Relaxed structures: Pm-3m RbCaF3(100) on P-3m1 Ho2O2Se(0001)

3 cells of RbCaF3(100) on 5 of Ho2O2Se(0001), with [011] along [1-100]; the film is strained by +4.6% and +0.6% in the plane and −0.7% along its normal. The learned potential PET-MAD placed the film on the substrate, for up to three pairs of terminations. DFT then relaxed up to 6 Å on each side of the interface, with the rest of the substrate held and the rest of the film rigid, and the same atoms of each slab alone.

The interface (15 Ca, 45 F, 30 Ho, 30 O, 15 Rb and 15 Se atoms), relaxed in r2SCAN+rVV10:
150
Lattice="0 6.5639 0 -9.4742 -3.282 0 0 0 53.76" pbc="T T F"
O -5.684 -1.094 6.506
O -7.579 2.188 6.506
O -3.79 2.188 6.506
O 0 2.188 6.506
O -1.895 5.47 6.506
Ho -7.581 -2.189 7.082
Ho -5.686 1.093 7.082
Ho -1.896 1.093 7.082
Ho -3.791 4.375 7.082
Ho -0.001 4.375 7.082
Se -7.58 0.002 9.082
Se -3.79 0.002 9.082
Se -0.001 0.002 9.082
Se -5.685 3.284 9.082
Se -1.895 3.284 9.082
Ho -5.688 -1.095 11.081
Ho -7.583 2.187 11.081
Ho -3.794 2.187 11.081
Ho -0.004 2.187 11.081
Ho -1.899 5.468 11.081
O -7.579 -2.188 11.663
O -5.684 1.094 11.663
O -1.895 1.094 11.663
O -3.79 4.376 11.663
O 0 4.376 11.663
O -5.684 -1.094 13.354
O -7.579 2.188 13.354
O -3.79 2.188 13.354
O 0 2.188 13.354
O -1.895 5.47 13.354
Ho -7.579 -2.188 13.916
Ho -5.684 1.094 13.916
Ho -1.895 1.094 13.916
Ho -3.79 4.376 13.916
Ho 0 4.376 13.916
Se -7.579 0 15.881
Se -3.79 0 15.881
Se 0 0 15.881
Se -5.684 3.282 15.881
Se -1.895 3.282 15.881
Ho -5.684 -1.094 17.845
Ho -7.579 2.188 17.845
Ho -3.79 2.188 17.845
Ho 0 2.188 17.845
Ho -1.895 5.47 17.845
O -7.579 -2.188 18.407
O -5.684 1.094 18.407
O -1.895 1.094 18.407
O -3.79 4.376 18.407
O 0 4.376 18.407
O -5.684 -1.094 20.099
O -7.579 2.188 20.099
O -3.79 2.188 20.099
O 0 2.188 20.099
O -1.895 5.47 20.099
Ho -7.577 -2.184 20.66
Ho -9.473 1.096 20.659
Ho -5.687 1.098 20.66
Ho -1.895 1.088 20.651
Ho -3.791 4.378 20.659
Se -3.86 0.021 22.573
Se -9.404 3.303 22.574
Se -1.895 3.26 22.581
Se -7.573 -0.019 22.712
Se -5.691 3.263 22.711
Ho -1.895 5.583 24.283
Ho -5.665 -1.197 24.712
Ho -7.598 2.085 24.713
Ho -3.71 2.234 24.653
Ho -0.079 2.233 24.654
O -1.895 1.076 25.048
O -7.744 -2.308 25.187
O -5.518 0.975 25.186
O -3.61 4.471 25.189
O -0.18 4.471 25.191
F -6.13 -1.202 27.019
F -7.13 2.08 27.019
F -3.568 2.411 27.005
F -0.219 2.41 27.006
Ca -1.89 4.275 27.279
Ca -8.187 -2.519 27.394
Ca -5.071 0.762 27.393
F -3.416 -0.702 27.949
F -0.367 5.863 27.952
F -1.891 3.809 29.447
F -7.914 -2.066 29.499
Rb -1.893 0.999 29.474
F -5.339 1.217 29.498
Rb -8.28 0.873 29.573
Rb -4.974 4.152 29.568
Ca -8.207 -2.339 31.665
F -6.628 -0.698 31.665
F -3.47 -0.698 31.665
Ca -5.049 0.943 31.665
F -6.628 2.584 31.665
F -3.47 2.583 31.665
F -0.312 2.583 31.665
Ca -1.891 4.224 31.665
F -0.312 5.865 31.665
F -8.207 -2.339 33.869
Rb -8.207 0.943 33.869
F -5.049 0.943 33.869
Rb -1.891 0.943 33.869
Rb -5.049 4.224 33.869
F -1.891 4.224 33.869
Ca -8.207 -2.339 36.072
F -6.628 -0.698 36.072
F -3.47 -0.698 36.072
Ca -5.049 0.943 36.072
F -6.628 2.584 36.072
F -3.47 2.583 36.072
F -0.312 2.583 36.072
Ca -1.891 4.224 36.072
F -0.312 5.865 36.072
F -8.207 -2.339 38.276
Rb -8.207 0.943 38.276
F -5.049 0.943 38.276
Rb -1.891 0.943 38.276
Rb -5.049 4.224 38.276
F -1.891 4.224 38.276
Ca -8.207 -2.339 40.479
F -6.628 -0.698 40.479
F -3.47 -0.698 40.479
Ca -5.049 0.943 40.479
F -6.628 2.584 40.479
F -3.47 2.583 40.479
F -0.312 2.583 40.479
Ca -1.891 4.224 40.479
F -0.312 5.865 40.479
Rb -8.209 0.94 42.636
Rb -1.893 0.94 42.636
Rb -5.051 4.221 42.636
F -8.201 -2.335 42.677
F -5.043 0.947 42.677
F -1.885 4.229 42.677
Ca -8.207 -2.339 44.896
F -6.628 -0.697 44.853
F -3.474 -0.701 44.854
Ca -5.049 0.943 44.896
F -6.632 2.581 44.854
F -3.469 2.585 44.853
F -0.316 2.581 44.854
Ca -1.891 4.225 44.896
F -0.311 5.867 44.853
Rb -8.203 0.944 46.81
Rb -1.886 0.944 46.81
Rb -5.044 4.226 46.81
F -8.203 -2.333 47.075
F -5.045 0.949 47.075
F -1.887 4.231 47.075

The strained slab of Pm-3m RbCaF3(100) alone (15 Ca, 45 F and 15 Rb atoms), relaxed in r2SCAN+rVV10:
75
Lattice="0 6.5639 0 -9.4742 -3.282 0 0 0 33.6" pbc="T T F"
Ca -8.204 -2.362 6.931
F -6.627 -0.718 6.941
F -3.468 -0.721 6.941
Ca -5.045 0.922 6.932
F -0.31 2.562 6.948
Ca -1.887 4.203 6.932
F -0.307 5.843 6.945
F -6.622 2.565 6.957
F -3.466 2.561 6.955
Rb -8.204 0.906 9.033
Rb -1.884 0.919 9.034
Rb -5.045 4.226 9.033
F -8.21 -2.345 9.069
F -5.048 0.894 9.069
F -1.889 4.213 9.069
Ca -8.204 -2.359 11.271
F -6.625 -0.718 11.271
F -3.467 -0.718 11.271
Ca -5.046 0.923 11.271
F -6.625 2.564 11.271
F -3.467 2.564 11.271
F -0.309 2.564 11.271
Ca -1.888 4.205 11.271
F -0.309 5.846 11.271
F -8.204 -2.359 13.475
Rb -8.204 0.923 13.475
F -5.046 0.923 13.475
Rb -1.888 0.923 13.475
Rb -5.046 4.205 13.475
F -1.888 4.205 13.475
Ca -8.204 -2.359 15.678
F -6.625 -0.718 15.678
F -3.467 -0.718 15.678
Ca -5.046 0.923 15.678
F -6.625 2.564 15.678
F -3.467 2.564 15.678
F -0.309 2.564 15.678
Ca -1.888 4.205 15.678
F -0.309 5.846 15.678
F -8.204 -2.359 17.881
Rb -8.204 0.923 17.881
F -5.046 0.923 17.881
Rb -1.888 0.923 17.881
Rb -5.046 4.205 17.881
F -1.888 4.205 17.881
Ca -8.204 -2.359 20.085
F -6.625 -0.718 20.085
F -3.467 -0.718 20.085
Ca -5.046 0.923 20.085
F -6.625 2.564 20.085
F -3.467 2.564 20.085
F -0.309 2.564 20.085
Ca -1.888 4.205 20.085
F -0.309 5.846 20.085
Rb -8.206 0.92 22.242
Rb -1.89 0.92 22.242
Rb -5.048 4.202 22.242
F -8.198 -2.355 22.283
F -5.04 0.927 22.283
F -1.882 4.209 22.283
Ca -8.204 -2.359 24.502
F -6.625 -0.717 24.459
F -3.471 -0.721 24.46
Ca -5.046 0.923 24.502
F -6.629 2.561 24.46
F -3.466 2.565 24.459
F -0.313 2.561 24.46
Ca -1.888 4.205 24.502
F -0.308 5.847 24.459
Rb -8.2 0.924 26.416
Rb -1.883 0.924 26.416
Rb -5.041 4.206 26.416
F -8.2 -2.353 26.681
F -5.042 0.929 26.681
F -1.884 4.211 26.681

The interface (15 Ca, 45 F, 30 Ho, 30 O, 15 Rb and 15 Se atoms), relaxed in r2SCAN+rVV10:
150
Lattice="0 6.5639 0 -9.4742 -3.282 0 0 0 53.76" pbc="T T F"
O -5.684 -1.094 6.627
O -7.579 2.188 6.627
O -3.79 2.188 6.627
O 0 2.188 6.627
O -1.895 5.47 6.627
Ho -7.581 -2.189 7.203
Ho -5.686 1.093 7.203
Ho -1.896 1.093 7.203
Ho -3.791 4.375 7.203
Ho -0.001 4.375 7.203
Se -7.58 0.002 9.203
Se -3.79 0.002 9.203
Se -0.001 0.002 9.203
Se -5.685 3.284 9.203
Se -1.895 3.284 9.203
Ho -5.688 -1.095 11.202
Ho -7.583 2.187 11.202
Ho -3.794 2.187 11.202
Ho -0.004 2.187 11.202
Ho -1.899 5.468 11.202
O -7.579 -2.188 11.784
O -5.684 1.094 11.784
O -1.895 1.094 11.784
O -3.79 4.376 11.784
O 0 4.376 11.784
O -5.684 -1.094 13.476
O -7.579 2.188 13.476
O -3.79 2.188 13.476
O 0 2.188 13.476
O -1.895 5.47 13.476
Ho -7.579 -2.188 14.037
Ho -5.684 1.094 14.037
Ho -1.895 1.094 14.037
Ho -3.79 4.376 14.037
Ho 0 4.376 14.037
Se -7.579 0 16.002
Se -3.79 0 16.002
Se 0 0 16.002
Se -5.684 3.282 16.002
Se -1.895 3.282 16.002
Ho -5.684 -1.094 17.967
Ho -7.579 2.188 17.967
Ho -3.79 2.188 17.967
Ho 0 2.188 17.967
Ho -1.895 5.47 17.967
O -7.579 -2.188 18.528
O -5.684 1.094 18.528
O -1.895 1.094 18.528
O -3.79 4.376 18.528
O 0 4.376 18.528
O -5.684 -1.094 20.22
O -7.579 2.188 20.22
O -3.79 2.188 20.22
O 0 2.188 20.22
O -1.895 5.47 20.22
Ho -7.6 -2.185 20.787
Ho -5.693 1.082 20.763
Ho -1.874 1.097 20.787
Ho -3.78 4.364 20.763
Ho 0 4.393 20.795
Se -3.739 -0.051 22.683
Se -5.734 3.23 22.683
Se -7.618 0.037 22.769
Se 0 0.022 22.834
Se -1.855 3.319 22.769
Ho -5.664 -1.15 24.468
Ho -3.809 2.132 24.469
Ho -9.473 -1.024 24.898
Ho -7.492 2.219 24.886
Ho -1.98 5.502 24.886
O -5.57 0.952 25.221
O -3.903 4.234 25.222
O -7.508 -2.109 25.321
O -1.964 1.173 25.321
O -9.473 1.23 25.405
F -9.472 -0.982 27.249
F -6.969 2.275 27.184
F -2.5 5.556 27.184
Rb -6.536 -0.571 27.613
Rb -2.931 2.712 27.613
Rb -9.472 2.763 27.811
Ca -3.145 -0.699 29.329
F -4.702 0.973 29.261
Ca -6.323 2.583 29.328
F -4.765 4.255 29.262
Ca -9.471 -0.684 29.463
F -7.844 -2.294 29.598
F -7.905 0.945 29.647
F -1.624 0.988 29.597
F -1.563 4.228 29.648
F -9.47 -0.803 31.624
Rb -6.299 -0.732 31.641
F -3.284 -0.702 31.555
Rb -3.169 2.54 31.642
F -6.184 2.571 31.555
Rb -9.469 2.601 31.666
F -7.891 -2.366 33.772
Ca -9.47 -0.725 33.772
Ca -3.154 -0.725 33.772
F -7.891 0.916 33.772
F -4.733 0.916 33.772
F -1.575 0.916 33.772
Ca -6.312 2.557 33.772
F -4.733 4.198 33.772
F -1.575 4.198 33.772
F -9.47 -0.725 35.975
Rb -6.312 -0.725 35.975
F -3.154 -0.725 35.975
Rb -9.47 2.557 35.975
F -6.312 2.557 35.975
Rb -3.154 2.557 35.975
F -7.891 -2.366 38.179
Ca -9.47 -0.725 38.179
Ca -3.154 -0.725 38.179
F -7.891 0.916 38.179
F -4.733 0.916 38.179
F -1.575 0.916 38.179
Ca -6.312 2.557 38.179
F -4.733 4.198 38.179
F -1.575 4.198 38.179
F -9.47 -0.725 40.382
Rb -6.312 -0.725 40.382
F -3.154 -0.725 40.382
Rb -9.47 2.557 40.382
F -6.312 2.557 40.382
Rb -3.154 2.557 40.382
F -7.891 -2.366 42.586
Ca -9.47 -0.725 42.586
Ca -3.154 -0.725 42.586
F -7.891 0.916 42.586
F -4.733 0.916 42.586
F -1.575 0.916 42.586
Ca -6.312 2.557 42.586
F -4.733 4.198 42.586
F -1.575 4.198 42.586
F -9.465 -0.725 44.791
Rb -6.311 -0.724 44.821
F -3.149 -0.725 44.791
Rb -9.469 2.558 44.821
F -6.307 2.557 44.791
Rb -3.152 2.558 44.821
F -7.892 -2.37 46.932
Ca -9.468 -0.726 46.928
Ca -3.152 -0.727 46.928
F -7.894 0.918 46.924
F -4.734 0.912 46.932
F -1.578 0.919 46.924
Ca -6.31 2.555 46.928
F -4.736 4.201 46.924
F -1.576 4.194 46.932

The strained slab of Pm-3m RbCaF3(100) alone (15 Ca, 45 F and 15 Rb atoms), relaxed in r2SCAN+rVV10:
75
Lattice="0 6.5639 0 -9.4742 -3.282 0 0 0 33.6" pbc="T T F"
F -6.022 2.804 6.946
F -0.264 2.801 6.942
F -3.149 -1.051 6.999
Rb -6.146 -0.938 7.199
Rb -3.144 2.662 7.189
Rb -0.15 5.625 7.199
F -7.924 -2.446 9.03
F -7.844 0.836 9.027
Ca -9.467 -0.772 9.086
F -4.726 0.865 9.103
F -1.572 0.869 9.097
Ca -6.3 2.51 9.088
Ca -3.147 -0.766 9.163
F -1.553 4.176 9.342
F -4.74 4.176 9.351
F -9.386 -0.84 11.312
F -3.137 -0.583 11.348
F -6.386 2.436 11.313
Rb -6.319 -0.71 11.371
Rb -3.144 2.465 11.356
Rb -9.455 2.568 11.373
F -7.884 -2.397 13.518
Ca -9.463 -0.757 13.518
Ca -3.147 -0.756 13.518
F -7.884 0.884 13.518
F -4.726 0.885 13.518
F -1.568 0.885 13.518
Ca -6.305 2.526 13.518
F -4.726 4.167 13.518
F -1.568 4.167 13.518
F -9.463 -0.757 15.721
Rb -6.305 -0.757 15.721
F -3.147 -0.756 15.721
Rb -9.463 2.526 15.721
F -6.305 2.526 15.721
Rb -3.147 2.526 15.721
F -7.884 -2.397 17.924
Ca -9.463 -0.757 17.924
Ca -3.147 -0.756 17.924
F -7.884 0.884 17.924
F -4.726 0.885 17.924
F -1.568 0.885 17.924
Ca -6.305 2.526 17.924
F -4.726 4.167 17.924
F -1.568 4.167 17.924
F -9.463 -0.757 20.128
Rb -6.305 -0.757 20.128
F -3.147 -0.756 20.128
Rb -9.463 2.526 20.128
F -6.305 2.526 20.128
Rb -3.147 2.526 20.128
F -7.884 -2.397 22.331
Ca -9.463 -0.757 22.331
Ca -3.147 -0.756 22.331
F -7.884 0.884 22.331
F -4.726 0.885 22.331
F -1.568 0.885 22.331
Ca -6.305 2.526 22.331
F -4.726 4.167 22.331
F -1.568 4.167 22.331
F -9.458 -0.756 24.537
F -3.142 -0.756 24.537
F -6.3 2.526 24.537
Rb -6.303 -0.755 24.566
Rb -9.461 2.527 24.566
Rb -3.145 2.527 24.566
F -7.885 -2.401 26.678
Ca -9.461 -0.758 26.674
Ca -3.145 -0.758 26.674
F -7.887 0.887 26.669
F -4.727 0.881 26.678
F -1.571 0.887 26.669
Ca -6.303 2.524 26.674
F -4.729 4.169 26.669
F -1.569 4.162 26.678
